Relaxed crystal structures

YAl3C3 (P63/mmc), relaxed in HSE06:
{"group": "P6_3/mmc", "cell": {"a": 3.415, "c": 17.234}, "sites": [["Y", "2a", 0, 0, 0], ["Al", "4f", "1/3", "2/3", 0.1338], ["Al", "2d", "1/3", "2/3", 0.75], ["C", "4f", "1/3", "2/3", 0.593], ["C", "2c", "1/3", "2/3", 0.25]]}

ReAlSi (Fdd2), relaxed in r2SCAN:
{"group": "Fdd2", "cell": {"a": 4.599, "b": 8.786, "c": 7.972}, "sites": [["Re", "8a", 0, 0, 0], ["Al", "8a", 0, 0, 0.3364], ["Si", "8a", 0, 0, 0.6702]]}

ReAlSi (P4/nmm), relaxed in HSE06:
{"group": "P4/nmm", "origin": 2, "cell": {"a": 3.166, "c": 8.033}, "sites": [["Re", "2c", 0.25, 0.25, 0.2687], ["Si", "2c", 0.25, 0.25, 0.5852], ["Al", "2c", 0.25, 0.25, 0.91]]}

RuOsAl4 (F222), relaxed in HSE06:
{"group": "F222", "cell": {"a": 7.993, "b": 4.68, "c": 8.781}, "sites": [["Ru", "4a", 0, 0, 0], ["Os", "4c", 0.25, 0.25, 0.25], ["Al", "8e", 0.3295, 0, 0], ["Al", "8j", 0.5796, 0.25, 0.25]]}

Ru2OsAl6 (C222), relaxed in HSE06:
{"group": "C222", "cell": {"a": 4.64, "b": 8.04, "c": 6.604}, "sites": [["Os", "2a", 0, 0, 0], ["Ru", "4k", 0.25, 0.25, 0.3342], ["Al", "4g", 0, 0.3308, 0], ["Al", "8l", 0.2538, 0.5851, 0.334]]}

K3GaAl8 (I-4m2), relaxed in r2SCAN:
{"group": "I-4m2", "cell": {"a": 6.328, "c": 15.174}, "sites": [["K", "2a", 0, 0, 0], ["K", "4f", 0, 0.5, 0.375], ["Ga", "2b", 0, 0, 0.5], ["Al", "8i", 0.2128, 0, 0.2182], ["Al", "8i", 0.3005, 0, 0.3916]]}

KGaAl6 (R-3m), relaxed in r2SCAN:
{"group": "R-3m", "cell": {"a": 6.73, "c": 28.656}, "sites": [["K", "6c", 0, 0, 0.1956], ["Ga", "6c", 0, 0, 0.4563], ["Al", "18h", 0.1399, -0.1399, 0.0771], ["Al", "18h", 0.2009, -0.2009, -0.0182]]}

OsGaAl2 (P42/mnm), relaxed in r2SCAN:
{"group": "P4_2/mnm", "cell": {"a": 6.493, "c": 6.71}, "sites": [["Os", "4f", 0.339, 0.339, 0], ["Ga", "4c", 0, 0.5, 0], ["Al", "8j", 0.1543, 0.1543, 0.2673]]}

RuOsAl6 (Cmmm), relaxed in HSE06:
{"group": "Cmmm", "cell": {"a": 9.166, "b": 9.164, "c": 6.597}, "sites": [["Os", "4g", 0.341, 0, 0], ["Ru", "4j", 0, 0.1584, 0.5], ["Al", "4e", 0.25, 0.25, 0], ["Al", "4f", 0.25, 0.25, 0.5], ["Al", "8o", 0.1537, 0, 0.2666], ["Al", "8n", 0, 0.3441, 0.236]]}

ReAl2Si (P42/mnm), relaxed in r2SCAN:
{"group": "P4_2/mnm", "cell": {"a": 6.248, "c": 7.242}, "sites": [["Re", "4f", 0.3335, 0.3335, 0], ["Si", "4c", 0, 0.5, 0], ["Al", "8j", 0.1596, 0.1596, 0.2714]]}

MgIrAl2 (P42/mnm), relaxed in HSE06:
{"group": "P4_2/mnm", "cell": {"a": 6.845, "c": 6.09}, "sites": [["Ir", "4f", 0.3488, 0.3488, 0], ["Mg", "4c", 0, 0.5, 0], ["Al", "8j", 0.1539, 0.1539, 0.2614]]}

RuOs3Al12 (Amm2), relaxed in HSE06:
{"group": "Amm2", "cell": {"a": 6.618, "b": 9.174, "c": 9.175}, "sites": [["Os", "4d", 0, 0.3408, 0], ["Ru", "2b", 0.5, 0, 0.1596], ["Os", "2b", 0.5, 0, 0.8418], ["Al", "4d", 0, 0.2499, 0.25], ["Al", "4e", 0.5, 0.2486, 0.2507], ["Al", "8f", 0.2662, 0.1543, 0.0008], ["Al", "4c", 0.2353, 0, 0.3442], ["Al", "4c", 0.2349, 0, 0.6547]]}

RuOs3Al12 (P-6m2), relaxed in HSE06:
{"group": "P-6m2", "cell": {"a": 4.215, "c": 15.882}, "sites": [["Ru", "1c", "1/3", "2/3", 0], ["Os", "1d", "1/3", "2/3", 0.5], ["Os", "2i", "2/3", "1/3", 0.2501], ["Al", "1a", 0, 0, 0], ["Al", "1b", 0, 0, 0.5], ["Al", "2g", 0, 0, 0.25], ["Al", "2h", "1/3", "2/3", 0.1639], ["Al", "2h", "1/3", "2/3", 0.3357], ["Al", "2i", "2/3", "1/3", 0.0858], ["Al", "2i", "2/3", "1/3", 0.4141]]}

RuOs3Al12 (Pmm2), relaxed in HSE06:
{"group": "Pmm2", "cell": {"a": 4.218, "b": 7.941, "c": 7.293}, "sites": [["Ru", "1a", 0, 0, 0.3483], ["Os", "1c", 0.5, 0, 0.8479], ["Os", "1b", 0, 0.5, 0.681], ["Os", "1d", 0.5, 0.5, 0.1807], ["Al", "1a", 0, 0, 0.0172], ["Al", "1c", 0.5, 0, 0.512], ["Al", "1b", 0, 0.5, 0.0147], ["Al", "1d", 0.5, 0.5, 0.5141], ["Al", "2g", 0, 0.3277, 0.348], ["Al", "2h", 0.5, 0.3288, 0.8474], ["Al", "2g", 0, 0.1713, 0.6824], ["Al", "2h", 0.5, 0.1722, 0.1801]]}
